Relaxed structures from a DFT study of the gas-phase abstraction Zn(CH3)2 + OH → Zn(CH2)(CH3) + H2O

They can include metastable forms and fragments. Learned potentials proposed many of the starting structures.

The reactants' complex (2 C, 7 H, 1 O and 1 Zn atoms, doublet), relaxed in ωB97X-D3(BJ):
11
pbc="F F F"
Zn 0.046 0.491 0.731
C 1.421 -0.874 0.701
H 2.05 -0.831 1.605
H 0.972 -1.879 0.645
H 2.076 -0.747 -0.176
C -1.055 -0.069 -1.5
H -0.209 0.098 -2.172
H -1.739 0.754 -1.279
H -1.366 -1.098 -1.302
O -1.14 1.823 0.968
H -1.056 2.333 1.779
